Relaxed structures from a DFT study of the fcc Rh(111) / Os2Al3-type Ru2Al3(110) junction

They can include metastable forms and reference structures, such as a clean host or a free molecule. Learned potentials proposed many of the starting structures, and made any amorphous part.

The stack (45 Al, 75 Rh and 30 Ru atoms), relaxed in r2SCAN under constraints:
150
Lattice="9.683 0 0 0.6211 9.6598 0 0 0 33" pbc="T T F"
Rh 8.252 0.476 6.5
Rh 1.193 1.12 6.5
Rh 3.816 1.764 6.5
Rh 6.44 2.408 6.5
Rh 9.063 3.052 6.5
Rh 2.004 3.696 6.5
Rh 4.627 4.34 6.5
Rh 7.251 4.984 6.5
Rh 9.874 5.628 6.5
Rh 2.815 6.272 6.5
Rh 5.438 6.916 6.5
Rh 8.062 7.56 6.5
Rh 1.003 8.204 6.5
Rh 3.626 8.848 6.5
Rh 6.25 9.492 6.5
Rh 4.14 0.252 8.696
Rh 6.764 0.896 8.696
Rh 9.387 1.54 8.696
Rh 2.328 2.184 8.696
Rh 4.952 2.828 8.696
Rh 7.575 3.472 8.696
Rh 0.516 4.116 8.696
Rh 3.139 4.76 8.696
Rh 5.763 5.404 8.696
Rh 8.386 6.048 8.696
Rh 1.327 6.692 8.696
Rh 3.95 7.336 8.696
Rh 6.574 7.98 8.696
Rh 9.197 8.624 8.696
Rh 2.138 9.268 8.696
Rh 0.027 0.023 10.86
Rh 2.649 0.672 10.867
Rh 5.272 1.312 10.871
Rh 7.893 1.953 10.859
Rh 0.842 2.599 10.867
Rh 3.451 3.235 10.871
Rh 6.087 3.889 10.861
Rh 8.705 4.533 10.872
Rh 1.649 5.175 10.871
Rh 4.274 5.821 10.861
Rh 6.896 6.464 10.883
Rh 9.513 7.101 10.866
Rh 2.458 7.748 10.859
Rh 5.085 8.392 10.872
Rh 7.7 9.034 10.867
Rh 9.048 3.021 13.025
Rh 4.593 4.305 13.036
Rh 3.597 8.833 13.025
Rh 8.204 0.44 13.062
Rh 1.157 1.084 13.093
Rh 3.782 1.73 13.095
Rh 6.426 2.389 13.066
Rh 1.969 3.662 13.094
Rh 7.22 4.952 13.101
Rh 9.819 5.586 13.081
Rh 2.798 6.256 13.067
Rh 5.406 6.882 13.1
Rh 8.039 7.537 13.081
Rh 0.965 8.155 13.061
Rh 6.207 9.437 13.08
Rh 9.323 1.49 15.243
Rh 4.951 2.829 15.239
Rh 3.14 4.753 15.238
Rh 9.212 8.633 15.228
Rh 2.086 9.204 15.244
Rh 4.136 0.22 15.311
Rh 6.66 0.876 15.262
Rh 2.284 2.138 15.321
Rh 7.621 3.435 15.267
Rh 0.488 4.111 15.313
Rh 5.705 5.349 15.261
Rh 1.302 6.587 15.261
Rh 3.92 7.381 15.267
Rh 8.321 6.048 15.398
Rh 6.573 7.914 15.398
Al 0.398 0.377 17.395
Al 4.338 4.07 17.393
Al 7.49 0.876 17.517
Ru 4.966 1.586 17.524
Ru 9.448 2.836 17.524
Al 6.928 3.574 17.544
Ru 1.899 4.86 17.524
Al 4.007 6.687 17.546
Al 1.35 7.421 17.515
Ru 8.504 7.977 17.549
Ru 3.434 9.251 17.523
Al 9.077 5.391 17.648
Ru 6.517 6.114 17.563
Al 5.96 8.712 17.646
Al 2.371 2.232 17.745
Ru 6.503 0.039 19.714
Ru 1.24 1.167 19.699
Al 8.521 1.951 19.723
Al 5.887 2.482 19.723
Ru 3.489 3.275 19.702
Ru 7.912 4.399 19.716
Al 5.496 5.156 19.671
Al 2.852 5.718 19.724
Ru 0.452 6.491 19.713
Ru 4.894 7.616 19.716
Al 2.49 8.38 19.722
Al 9.534 8.942 19.659
Al 3.872 0.61 19.755
Al 0.852 3.829 19.755
Al 7.515 7.049 19.804
Al 0.349 0.332 21.896
Al 7.389 0.881 21.902
Ru 4.97 1.642 21.895
Al 2.363 2.219 21.881
Ru 9.44 2.798 21.893
Al 7.021 3.557 21.902
Al 4.377 4.108 21.899
Ru 1.953 4.857 21.895
Al 9.025 5.442 21.89
Ru 6.409 6.013 21.893
Al 3.997 6.781 21.902
Al 1.35 7.319 21.902
Ru 8.622 8.087 21.895
Al 6.007 8.659 21.89
Ru 3.394 9.242 21.892
Ru 6.478 0.026 24.064
Al 3.873 0.609 24.064
Ru 1.267 1.192 24.064
Al 8.53 1.949 24.064
Al 5.878 2.489 24.064
Ru 3.457 3.246 24.064
Al 0.852 3.829 24.064
Ru 7.93 4.412 24.064
Al 5.509 5.169 24.064
Al 2.857 5.709 24.064
Ru 0.437 6.465 24.064
Al 7.514 7.049 24.064
Ru 4.909 7.632 24.064
Al 2.489 8.389 24.064
Al 9.519 8.929 24.064
Al 0.357 0.339 26.24
Al 7.388 0.879 26.24
Ru 4.968 1.636 26.24
Al 2.362 2.219 26.24
Ru 9.44 2.802 26.24
Al 7.019 3.559 26.24
Al 4.367 4.099 26.24
Ru 1.947 4.856 26.24
Al 9.025 5.439 26.24
Ru 6.419 6.022 26.24
Al 3.999 6.779 26.24
Al 1.347 7.319 26.24
Ru 8.609 8.075 26.24
Al 6.004 8.659 26.24
Ru 3.399 9.242 26.24

The stack (45 Al, 75 Rh and 30 Ru atoms), relaxed in r2SCAN under constraints:
150
Lattice="9.683 0 0 0.6211 9.6598 0 0 0 33" pbc="T T F"
Rh 8.252 0.476 6.5
Rh 1.193 1.12 6.5
Rh 3.816 1.764 6.5
Rh 6.44 2.408 6.5
Rh 9.063 3.052 6.5
Rh 2.004 3.696 6.5
Rh 4.627 4.34 6.5
Rh 7.251 4.984 6.5
Rh 9.874 5.628 6.5
Rh 2.815 6.272 6.5
Rh 5.438 6.916 6.5
Rh 8.062 7.56 6.5
Rh 1.003 8.204 6.5
Rh 3.626 8.848 6.5
Rh 6.25 9.492 6.5
Rh 4.14 0.252 8.696
Rh 6.764 0.896 8.696
Rh 9.387 1.54 8.696
Rh 2.328 2.184 8.696
Rh 4.952 2.828 8.696
Rh 7.575 3.472 8.696
Rh 0.516 4.116 8.696
Rh 3.139 4.76 8.696
Rh 5.763 5.404 8.696
Rh 8.386 6.048 8.696
Rh 1.327 6.692 8.696
Rh 3.95 7.336 8.696
Rh 6.574 7.98 8.696
Rh 9.197 8.624 8.696
Rh 2.138 9.268 8.696
Rh 7.896 1.962 10.849
Rh 4.278 5.819 10.848
Rh 0.031 0.025 10.854
Rh 2.657 0.675 10.864
Rh 5.269 1.311 10.874
Rh 0.839 2.599 10.881
Rh 3.46 3.24 10.874
Rh 6.084 3.888 10.867
Rh 8.715 4.533 10.865
Rh 1.652 5.174 10.869
Rh 6.898 6.471 10.866
Rh 9.513 7.102 10.865
Rh 2.462 7.757 10.856
Rh 5.083 8.397 10.881
Rh 7.705 9.044 10.869
Rh 8.234 0.453 13.034
Rh 2.793 6.254 13.034
Rh 0.962 8.164 13.025
Rh 1.166 1.094 13.085
Rh 3.786 1.734 13.08
Rh 6.398 2.371 13.076
Rh 9.016 3.015 13.058
Rh 1.962 3.657 13.101
Rh 4.589 4.299 13.076
Rh 7.243 4.974 13.057
Rh 9.846 5.582 13.086
Rh 5.402 6.868 13.057
Rh 8.017 7.534 13.086
Rh 3.601 8.82 13.086
Rh 6.21 9.452 13.102
Rh 2.062 9.194 15.143
Rh 6.79 0.853 15.165
Rh 7.505 3.469 15.214
Rh 3.1 4.785 15.164
Rh 5.759 5.333 15.212
Rh 0.443 4.015 15.346
Rh 8.45 6.105 15.338
Rh 1.324 6.666 15.265
Rh 6.471 7.911 15.347
Rh 9.174 8.62 15.263
Rh 4.122 0.238 15.379
Rh 9.347 1.515 15.364
Rh 2.314 2.162 15.382
Rh 4.934 2.809 15.444
Rh 3.925 7.293 15.363
Ru 6.157 1.031 17.528
Al 3.743 1.694 17.491
Al 1.092 2.347 17.485
Ru 8.383 2.965 17.528
Ru 3.237 4.146 17.528
Al 0.777 5.054 17.462
Al 7.711 5.414 17.476
Ru 5.309 6.24 17.528
Ru 9.901 7.466 17.514
Al 7.529 8.18 17.462
Al 4.846 8.667 17.484
Ru 2.403 9.516 17.522
Al 8.817 0.393 17.587
Al 5.79 3.611 17.643
Al 2.77 6.84 17.587
Al 5.286 0.118 19.705
Al 2.67 0.688 19.735
Ru 0.256 1.432 19.693
Al 7.299 2.005 19.718
Ru 4.674 2.567 19.723
Al 2.269 3.334 19.705
Al 9.321 3.893 19.673
Ru 6.901 4.653 19.695
Al 4.282 5.222 19.719
Ru 1.675 5.792 19.679
Al 8.938 6.564 19.662
Al 6.296 7.117 19.673
Ru 3.879 7.892 19.693
Al 1.273 8.456 19.704
Ru 8.323 9.028 19.679
Al 8.815 0.398 21.867
Ru 6.214 0.975 21.878
Al 3.791 1.74 21.897
Al 1.138 2.277 21.882
Ru 8.406 3.042 21.865
Al 5.794 3.617 21.874
Ru 3.184 4.205 21.878
Al 0.765 4.954 21.872
Al 7.809 5.506 21.875
Ru 5.388 6.259 21.865
Al 2.775 6.837 21.867
Ru 9.844 7.414 21.858
Al 7.427 8.174 21.872
Al 4.779 8.718 21.882
Ru 2.356 9.471 21.882
Al 5.3 0.128 24.042
Al 2.648 0.668 24.042
Ru 0.228 1.425 24.042
Al 7.305 2.008 24.042
Ru 4.7 2.591 24.042
Al 2.28 3.348 24.042
Al 9.31 3.888 24.042
Ru 6.89 4.645 24.042
Al 4.285 5.228 24.042
Ru 1.679 5.811 24.042
Al 8.942 6.568 24.042
Al 6.29 7.108 24.042
Ru 3.869 7.864 24.042
Al 1.264 8.448 24.042
Ru 8.342 9.031 24.042
Al 8.816 0.398 26.217
Ru 6.21 0.981 26.217
Al 3.79 1.738 26.217
Al 1.138 2.278 26.217
Ru 8.4 3.035 26.217
Al 5.795 3.618 26.217
Ru 3.19 4.201 26.217
Al 0.769 4.958 26.217
Al 7.8 5.498 26.217
Ru 5.38 6.254 26.217
Al 2.774 6.838 26.217
Ru 9.852 7.421 26.217
Al 7.432 8.178 26.217
Al 4.78 8.718 26.217
Ru 2.359 9.474 26.217

The stack (45 Al, 75 Rh and 30 Ru atoms), relaxed in r2SCAN under constraints:
150
Lattice="9.683 0 0 0.6211 9.6598 0 0 0 33" pbc="T T F"
Rh 8.252 0.476 6.5
Rh 1.193 1.12 6.5
Rh 3.816 1.764 6.5
Rh 6.44 2.408 6.5
Rh 9.063 3.052 6.5
Rh 2.004 3.696 6.5
Rh 4.627 4.34 6.5
Rh 7.251 4.984 6.5
Rh 9.874 5.628 6.5
Rh 2.815 6.272 6.5
Rh 5.438 6.916 6.5
Rh 8.062 7.56 6.5
Rh 1.003 8.204 6.5
Rh 3.626 8.848 6.5
Rh 6.25 9.492 6.5
Rh 4.14 0.252 8.696
Rh 6.764 0.896 8.696
Rh 9.387 1.54 8.696
Rh 2.328 2.184 8.696
Rh 4.952 2.828 8.696
Rh 7.575 3.472 8.696
Rh 0.516 4.116 8.696
Rh 3.139 4.76 8.696
Rh 5.763 5.404 8.696
Rh 8.386 6.048 8.696
Rh 1.327 6.692 8.696
Rh 3.95 7.336 8.696
Rh 6.574 7.98 8.696
Rh 9.197 8.624 8.696
Rh 2.138 9.268 8.696
Rh 6.895 6.467 10.844
Rh 0.03 0.024 10.869
Rh 2.657 0.668 10.853
Rh 5.276 1.319 10.866
Rh 7.891 1.951 10.867
Rh 0.841 2.607 10.856
Rh 3.46 3.244 10.885
Rh 6.082 3.89 10.869
Rh 8.711 4.532 10.857
Rh 1.656 5.181 10.863
Rh 4.27 5.818 10.872
Rh 9.522 7.109 10.876
Rh 2.459 7.747 10.874
Rh 5.082 8.397 10.865
Rh 7.712 9.041 10.866
Rh 1.175 1.103 13.031
Rh 9.025 3.008 13.035
Rh 7.231 4.952 13.04
Rh 8.014 7.521 13.042
Rh 8.222 0.431 13.091
Rh 3.779 1.72 13.079
Rh 6.394 2.382 13.083
Rh 1.973 3.664 13.096
Rh 4.588 4.301 13.101
Rh 9.855 5.608 13.071
Rh 2.787 6.236 13.08
Rh 5.397 6.885 13.067
Rh 0.96 8.168 13.098
Rh 3.583 8.809 13.075
Rh 6.24 9.48 13.056
Rh 0.425 4.078 15.147
Rh 4.138 0.173 15.188
Rh 9.39 1.497 15.239
Rh 5.797 5.385 15.15
Rh 6.51 7.964 15.235
Rh 2.089 9.286 15.186
Rh 6.817 0.947 15.339
Rh 7.561 3.453 15.302
Rh 8.344 6.01 15.306
Rh 9.109 8.517 15.336
Rh 2.299 2.151 15.429
Rh 4.861 2.778 15.368
Rh 3.113 4.72 15.382
Rh 1.342 6.695 15.362
Rh 3.93 7.316 15.424
Al 6.233 0.072 17.465
Ru 3.812 0.946 17.53
Ru 8.384 2.151 17.518
Al 6.01 2.811 17.468
Al 3.346 3.387 17.499
Ru 0.917 4.127 17.524
Ru 5.257 5.331 17.526
Al 2.837 6.068 17.483
Al 9.86 6.645 17.468
Ru 7.478 7.302 17.521
Ru 2.362 8.503 17.529
Al 9.612 9.384 17.477
Al 1.272 1.505 17.621
Al 7.931 4.73 17.567
Al 4.906 7.948 17.634
Ru 0.167 0.467 19.69
Al 7.429 1.234 19.664
Al 4.793 1.79 19.687
Ru 2.382 2.558 19.713
Al 9.45 3.123 19.712
Ru 6.812 3.699 19.679
Al 4.398 4.445 19.726
Al 1.783 5.012 19.723
Ru 9.051 5.756 19.68
Al 6.411 6.333 19.71
Ru 3.793 6.894 19.714
Al 1.384 7.665 19.688
Al 8.431 8.219 19.667
Ru 6.014 8.988 19.691
Al 3.401 9.556 19.72
Al 6.302 0.175 21.874
Ru 3.882 0.925 21.872
Al 1.269 1.507 21.872
Ru 8.339 2.083 21.86
Al 5.924 2.847 21.874
Al 3.273 3.386 21.892
Ru 0.849 4.145 21.882
Al 7.931 4.727 21.865
Ru 5.33 5.309 21.882
Al 2.905 6.068 21.893
Al 9.938 6.607 21.875
Ru 7.522 7.371 21.861
Al 4.909 7.947 21.871
Ru 2.296 8.53 21.873
Al 9.56 9.28 21.874
Ru 0.173 0.48 24.042
Al 7.436 1.237 24.042
Al 4.784 1.777 24.042
Ru 2.364 2.534 24.042
Al 9.441 3.117 24.042
Ru 6.836 3.7 24.042
Al 4.415 4.457 24.042
Al 1.763 4.997 24.042
Ru 9.026 5.754 24.042
Al 6.421 6.337 24.042
Ru 3.815 6.92 24.042
Al 1.395 7.677 24.042
Al 8.426 8.217 24.042
Ru 6.005 8.973 24.042
Al 3.4 9.557 24.042
Al 6.294 0.167 26.218
Ru 3.874 0.924 26.218
Al 1.268 1.507 26.218
Ru 8.346 2.09 26.218
Al 5.926 2.847 26.218
Al 3.274 3.387 26.218
Ru 0.853 4.144 26.218
Al 7.931 4.727 26.218
Ru 5.325 5.31 26.218
Al 2.905 6.067 26.218
Al 9.936 6.607 26.218
Ru 7.516 7.364 26.218
Al 4.91 7.947 26.218
Ru 2.305 8.53 26.218
Al 9.567 9.287 26.218

The stack (45 Al, 74 Rh and 30 Ru atoms), relaxed in r2SCAN under constraints:
149
Lattice="9.683 0 0 0.6211 9.6598 0 0 0 33" pbc="T T F"
Rh 8.252 0.476 6.5
Rh 1.193 1.12 6.5
Rh 3.816 1.764 6.5
Rh 6.44 2.408 6.5
Rh 9.063 3.052 6.5
Rh 2.004 3.696 6.5
Rh 4.627 4.34 6.5
Rh 7.251 4.984 6.5
Rh 9.874 5.628 6.5
Rh 2.815 6.272 6.5
Rh 5.438 6.916 6.5
Rh 8.062 7.56 6.5
Rh 1.003 8.204 6.5
Rh 3.626 8.848 6.5
Rh 6.25 9.492 6.5
Rh 4.14 0.252 8.696
Rh 6.764 0.896 8.696
Rh 9.387 1.54 8.696
Rh 2.328 2.184 8.696
Rh 4.952 2.828 8.696
Rh 7.575 3.472 8.696
Rh 0.516 4.116 8.696
Rh 3.139 4.76 8.696
Rh 5.763 5.404 8.696
Rh 8.386 6.048 8.696
Rh 1.327 6.692 8.696
Rh 3.95 7.336 8.696
Rh 6.574 7.98 8.696
Rh 9.197 8.624 8.696
Rh 2.138 9.268 8.696
Rh 7.892 1.951 10.85
Rh 4.28 5.82 10.849
Rh 2.461 7.76 10.849
Rh 0.02 0.026 10.866
Rh 2.66 0.672 10.865
Rh 5.281 1.31 10.873
Rh 0.837 2.599 10.868
Rh 3.459 3.236 10.864
Rh 6.086 3.883 10.866
Rh 8.706 4.53 10.867
Rh 1.649 5.177 10.865
Rh 6.901 6.475 10.866
Rh 9.511 7.107 10.864
Rh 5.089 8.401 10.889
Rh 7.704 9.047 10.873
Rh 9.005 2.994 13.033
Rh 4.583 4.294 13.044
Rh 2.808 6.263 13.01
Rh 0.957 8.161 13.043
Rh 8.199 0.453 13.097
Rh 1.174 1.104 13.066
Rh 3.812 1.72 13.064
Rh 6.415 2.355 13.097
Rh 1.961 3.659 13.079
Rh 7.237 4.964 13.065
Rh 9.837 5.584 13.08
Rh 5.409 6.874 13.082
Rh 8.021 7.557 13.066
Rh 3.586 8.818 13.083
Rh 6.237 9.479 13.145
Rh 3.087 4.775 15.179
Rh 5.742 5.298 15.154
Rh 1.342 6.636 15.18
Rh 2.034 9.25 15.155
Rh 4.11 0.191 15.304
Rh 9.338 1.499 15.253
Rh 2.374 2.204 15.314
Rh 4.964 2.769 15.319
Rh 7.533 3.419 15.252
Rh 0.413 4.018 15.306
Rh 8.413 6.092 15.314
Rh 6.513 7.949 15.304
Rh 9.143 8.638 15.317
Rh 3.934 7.317 15.408
Ru 6.558 0.704 17.249
Al 4.096 1.485 17.397
Al 1.193 4.751 17.425
Al 7.802 7.857 17.397
Al 5.168 8.476 17.409
Al 9.168 0.112 17.522
Al 1.393 2.001 17.454
Ru 8.695 2.705 17.483
Al 6.136 3.345 17.522
Ru 3.594 3.918 17.477
Al 8.143 5.127 17.453
Ru 5.686 6.029 17.485
Ru 0.515 7.199 17.477
Ru 2.758 9.152 17.485
Al 3.116 6.555 17.601
Al 3.033 0.409 19.648
Ru 0.6 1.15 19.635
Al 7.651 1.727 19.631
Ru 5.047 2.295 19.616
Al 2.632 3.067 19.625
Al 9.669 3.619 19.62
Ru 7.243 4.39 19.635
Ru 2.023 5.529 19.645
Al 9.287 6.294 19.625
Al 6.659 6.865 19.647
Ru 4.255 7.621 19.647
Ru 8.671 8.754 19.616
Al 6.298 9.536 19.559
Al 4.644 4.965 19.657
Al 1.628 8.18 19.656
Al 9.171 0.13 21.806
Ru 6.565 0.709 21.794
Al 4.151 1.47 21.817
Al 1.501 2.009 21.813
Ru 8.764 2.771 21.803
Al 6.154 3.346 21.806
Ru 3.545 3.927 21.802
Al 1.12 4.683 21.818
Al 8.159 5.233 21.813
Ru 5.742 5.989 21.815
Al 3.14 6.576 21.809
Ru 0.521 7.15 21.802
Al 7.79 7.913 21.817
Al 5.153 8.463 21.805
Ru 2.721 9.21 21.815
Al 3.008 0.401 23.977
Ru 0.587 1.157 23.977
Al 7.665 1.741 23.977
Ru 5.06 2.324 23.977
Al 2.639 3.081 23.977
Al 9.67 3.62 23.977
Ru 7.25 4.377 23.977
Al 4.644 4.961 23.977
Ru 2.039 5.544 23.977
Al 9.302 6.301 23.977
Al 6.649 6.84 23.977
Ru 4.229 7.597 23.977
Al 1.624 8.181 23.977
Ru 8.701 8.764 23.977
Al 6.281 9.521 23.977
Al 9.175 0.131 26.152
Ru 6.57 0.714 26.152
Al 4.149 1.471 26.152
Al 1.497 2.01 26.152
Ru 8.76 2.767 26.152
Al 6.155 3.351 26.152
Ru 3.549 3.934 26.152
Al 1.129 4.691 26.152
Al 8.16 5.23 26.152
Ru 5.739 5.987 26.152
Al 3.134 6.571 26.152
Ru 0.529 7.154 26.152
Al 7.791 7.911 26.152
Al 5.139 8.45 26.152
Ru 2.719 9.207 26.152

The stack (45 Al, 74 Rh and 30 Ru atoms), relaxed in r2SCAN under constraints:
149
Lattice="9.683 0 0 0.6211 9.6598 0 0 0 33" pbc="T T F"
Rh 8.252 0.476 6.5
Rh 1.193 1.12 6.5
Rh 3.816 1.764 6.5
Rh 6.44 2.408 6.5
Rh 9.063 3.052 6.5
Rh 2.004 3.696 6.5
Rh 4.627 4.34 6.5
Rh 7.251 4.984 6.5
Rh 9.874 5.628 6.5
Rh 2.815 6.272 6.5
Rh 5.438 6.916 6.5
Rh 8.062 7.56 6.5
Rh 1.003 8.204 6.5
Rh 3.626 8.848 6.5
Rh 6.25 9.492 6.5
Rh 4.14 0.252 8.696
Rh 6.764 0.896 8.696
Rh 9.387 1.54 8.696
Rh 2.328 2.184 8.696
Rh 4.952 2.828 8.696
Rh 7.575 3.472 8.696
Rh 0.516 4.116 8.696
Rh 3.139 4.76 8.696
Rh 5.763 5.404 8.696
Rh 8.386 6.048 8.696
Rh 1.327 6.692 8.696
Rh 3.95 7.336 8.696
Rh 6.574 7.98 8.696
Rh 9.197 8.624 8.696
Rh 2.138 9.268 8.696
Rh 0.027 0.024 10.873
Rh 2.645 0.663 10.865
Rh 5.276 1.313 10.862
Rh 7.898 1.966 10.866
Rh 0.839 2.602 10.868
Rh 3.464 3.243 10.861
Rh 6.094 3.888 10.866
Rh 8.699 4.523 10.87
Rh 1.654 5.178 10.858
Rh 4.273 5.82 10.873
Rh 6.898 6.466 10.867
Rh 9.522 7.111 10.859
Rh 2.461 7.754 10.883
Rh 5.079 8.39 10.866
Rh 7.707 9.043 10.86
Rh 8.225 0.481 13.032
Rh 4.633 4.309 13.031
Rh 9.829 5.582 13.039
Rh 1.149 1.073 13.079
Rh 3.775 1.734 13.061
Rh 6.432 2.398 13.122
Rh 9.017 3.027 13.105
Rh 1.993 3.679 13.062
Rh 7.226 4.938 13.102
Rh 2.788 6.242 13.096
Rh 5.391 6.872 13.08
Rh 8.049 7.548 13.063
Rh 0.974 8.174 13.096
Rh 3.613 8.834 13.076
Rh 6.22 9.448 13.06
Rh 4.165 0.271 15.231
Rh 6.721 0.861 15.226
Rh 2.222 2.172 15.246
Rh 4.916 2.786 15.225
Rh 0.515 4.121 15.225
Rh 8.393 6.04 15.223
Rh 1.268 6.634 15.24
Rh 6.56 7.873 15.245
Rh 9.351 1.543 15.308
Rh 3.199 4.728 15.262
Rh 5.768 5.363 15.309
Rh 9.172 8.683 15.263
Rh 3.895 7.342 15.384
Rh 2.144 9.209 15.382
Al 5.599 1.619 17.38
Al 9.553 5.325 17.376
Ru 8.031 0.844 17.494
Al 3.016 2.12 17.507
Ru 0.485 2.84 17.489
Al 7.574 3.472 17.469
Ru 4.98 4.094 17.494
Al 2.453 4.822 17.522
Ru 7.114 6.099 17.489
Ru 2.053 7.372 17.539
Al 9.215 7.935 17.523
Al 6.553 8.669 17.505
Ru 4.034 9.23 17.534
Al 0.861 0.304 17.626
Al 4.605 6.636 17.628
Al 4.441 0.533 19.635
Ru 6.467 2.432 19.64
Ru 8.684 4.509 19.636
Al 1.025 6.408 19.639
Ru 2.029 1.291 19.687
Al 9.081 1.862 19.72
Al 4.056 3.203 19.692
Al 1.409 3.735 19.693
Al 6.066 5.076 19.719
Ru 3.439 5.651 19.69
Al 8.064 6.962 19.694
Ru 5.665 7.738 19.687
Ru 10.107 8.865 19.69
Al 7.703 9.637 19.692
Al 3.044 8.3 19.78
Al 5.57 1.591 21.845
Al 7.574 3.47 21.839
Al 9.579 5.349 21.846
Al 0.914 0.248 21.859
Ru 7.987 0.833 21.859
Al 2.92 2.133 21.869
Ru 0.497 2.89 21.859
Ru 4.968 4.051 21.859
Al 2.545 4.807 21.869
Ru 7.162 6.107 21.859
Al 4.552 6.693 21.859
Ru 1.937 7.263 21.861
Al 9.207 8.028 21.869
Al 6.563 8.573 21.869
Ru 4.151 9.338 21.861
Al 4.428 0.52 24.028
Ru 2.007 1.277 24.028
Al 9.085 1.86 24.028
Ru 6.479 2.444 24.028
Al 4.059 3.201 24.028
Al 1.407 3.74 24.028
Ru 8.67 4.497 24.028
Al 6.064 5.08 24.028
Ru 3.459 5.664 24.028
Al 1.038 6.421 24.028
Al 8.069 6.96 24.028
Ru 5.649 7.717 24.028
Al 3.044 8.3 24.028
Ru 10.121 8.884 24.028
Al 7.701 9.64 24.028
Al 0.912 0.25 26.204
Ru 7.99 0.834 26.204
Al 5.569 1.591 26.204
Al 2.917 2.13 26.204
Ru 0.497 2.887 26.204
Al 7.574 3.47 26.204
Ru 4.969 4.054 26.204
Al 2.549 4.811 26.204
Al 9.58 5.35 26.204
Ru 7.159 6.107 26.204
Al 4.554 6.69 26.204
Ru 1.948 7.274 26.204
Al 9.211 8.031 26.204
Al 6.559 8.57 26.204
Ru 4.139 9.327 26.204

One of the parted halves (75 Rh atoms), relaxed in r2SCAN with the first 30 atoms held:
75
Lattice="9.683 0 0 0.6211 9.6598 0 0 0 33" pbc="T T F"
Rh 8.252 0.476 6.5
Rh 1.193 1.12 6.5
Rh 3.816 1.764 6.5
Rh 6.44 2.408 6.5
Rh 9.063 3.052 6.5
Rh 2.004 3.696 6.5
Rh 4.627 4.34 6.5
Rh 7.251 4.984 6.5
Rh 9.874 5.628 6.5
Rh 2.815 6.272 6.5
Rh 5.438 6.916 6.5
Rh 8.062 7.56 6.5
Rh 1.003 8.204 6.5
Rh 3.626 8.848 6.5
Rh 6.25 9.492 6.5
Rh 4.14 0.252 8.696
Rh 6.764 0.896 8.696
Rh 9.387 1.54 8.696
Rh 2.328 2.184 8.696
Rh 4.952 2.828 8.696
Rh 7.575 3.472 8.696
Rh 0.516 4.116 8.696
Rh 3.139 4.76 8.696
Rh 5.763 5.404 8.696
Rh 8.386 6.048 8.696
Rh 1.327 6.692 8.696
Rh 3.95 7.336 8.696
Rh 6.574 7.98 8.696
Rh 9.197 8.624 8.696
Rh 2.138 9.268 8.696
Rh 0.028 0.027 10.883
Rh 2.651 0.671 10.883
Rh 5.275 1.315 10.883
Rh 7.898 1.959 10.883
Rh 0.839 2.603 10.883
Rh 3.462 3.247 10.882
Rh 6.086 3.891 10.882
Rh 8.709 4.536 10.883
Rh 1.65 5.179 10.882
Rh 4.274 5.824 10.883
Rh 6.897 6.467 10.882
Rh 9.521 7.111 10.882
Rh 2.462 7.755 10.883
Rh 5.085 8.399 10.883
Rh 7.708 9.044 10.883
Rh 8.222 0.446 13.075
Rh 1.163 1.091 13.075
Rh 3.786 1.734 13.075
Rh 6.411 2.379 13.074
Rh 9.034 3.023 13.076
Rh 1.974 3.666 13.073
Rh 4.598 4.31 13.075
Rh 7.221 4.955 13.074
Rh 9.845 5.599 13.075
Rh 2.785 6.242 13.075
Rh 5.408 6.886 13.076
Rh 8.032 7.53 13.075
Rh 0.973 8.174 13.074
Rh 3.596 8.819 13.074
Rh 6.22 9.463 13.075
Rh 4.11 0.224 15.228
Rh 6.732 0.867 15.228
Rh 9.356 1.511 15.229
Rh 2.296 2.155 15.228
Rh 4.92 2.799 15.228
Rh 7.543 3.443 15.229
Rh 0.485 4.087 15.229
Rh 3.107 4.731 15.229
Rh 5.732 5.375 15.229
Rh 8.356 6.019 15.229
Rh 1.296 6.664 15.228
Rh 3.92 7.307 15.228
Rh 6.542 7.951 15.228
Rh 9.168 8.596 15.229
Rh 2.106 9.239 15.229

One of the parted halves (45 Al and 30 Ru atoms), relaxed in r2SCAN with the first 30 atoms held:
75
Lattice="9.683 0 0 0.6211 9.6598 0 0 0 33" pbc="T T F"
Ru 0.173 0.48 24.042
Al 7.436 1.237 24.042
Al 4.784 1.777 24.042
Ru 2.364 2.534 24.042
Al 9.441 3.117 24.042
Ru 6.836 3.7 24.042
Al 4.415 4.457 24.042
Al 1.763 4.997 24.042
Ru 9.026 5.754 24.042
Al 6.421 6.337 24.042
Ru 3.815 6.92 24.042
Al 1.395 7.677 24.042
Al 8.426 8.217 24.042
Ru 6.005 8.973 24.042
Al 3.4 9.557 24.042
Al 6.294 0.167 26.218
Ru 3.874 0.924 26.218
Al 1.268 1.507 26.218
Ru 8.346 2.09 26.218
Al 5.926 2.847 26.218
Al 3.274 3.387 26.218
Ru 0.853 4.144 26.218
Al 7.931 4.727 26.218
Ru 5.325 5.31 26.218
Al 2.905 6.067 26.218
Al 9.936 6.607 26.218
Ru 7.516 7.364 26.218
Al 4.91 7.947 26.218
Ru 2.305 8.53 26.218
Al 9.567 9.287 26.218
Al 5.886 2.813 17.45
Al 6.331 0.204 17.451
Al 3.311 3.424 17.451
Al 2.865 6.033 17.45
Al 9.973 6.644 17.45
Al 9.528 9.253 17.45
Ru 3.857 0.91 17.57
Al 1.266 1.51 17.623
Ru 8.36 2.106 17.568
Ru 0.838 4.131 17.569
Al 7.931 4.727 17.623
Ru 5.34 5.327 17.568
Ru 7.499 7.35 17.569
Al 4.909 7.948 17.623
Ru 2.319 8.547 17.568
Ru 0.153 0.463 19.709
Al 7.429 1.233 19.685
Al 4.789 1.784 19.685
Ru 2.382 2.552 19.709
Al 9.44 3.118 19.702
Ru 6.816 3.683 19.709
Al 4.409 4.453 19.685
Al 1.768 5.003 19.685
Ru 9.044 5.772 19.709
Al 6.419 6.338 19.703
Ru 3.795 6.904 19.709
Al 1.388 7.673 19.685
Al 8.431 8.223 19.685
Ru 6.023 8.993 19.71
Al 3.399 9.558 19.703
Al 6.297 0.17 21.875
Ru 3.879 0.929 21.873
Al 1.268 1.507 21.861
Ru 8.34 2.086 21.873
Al 5.923 2.845 21.875
Al 3.276 3.39 21.875
Ru 0.858 4.149 21.873
Al 7.93 4.727 21.86
Ru 5.32 5.306 21.873
Al 2.902 6.065 21.875
Al 9.938 6.609 21.875
Ru 7.52 7.369 21.873
Al 4.91 7.947 21.86
Ru 2.299 8.525 21.873
Al 9.564 9.285 21.875
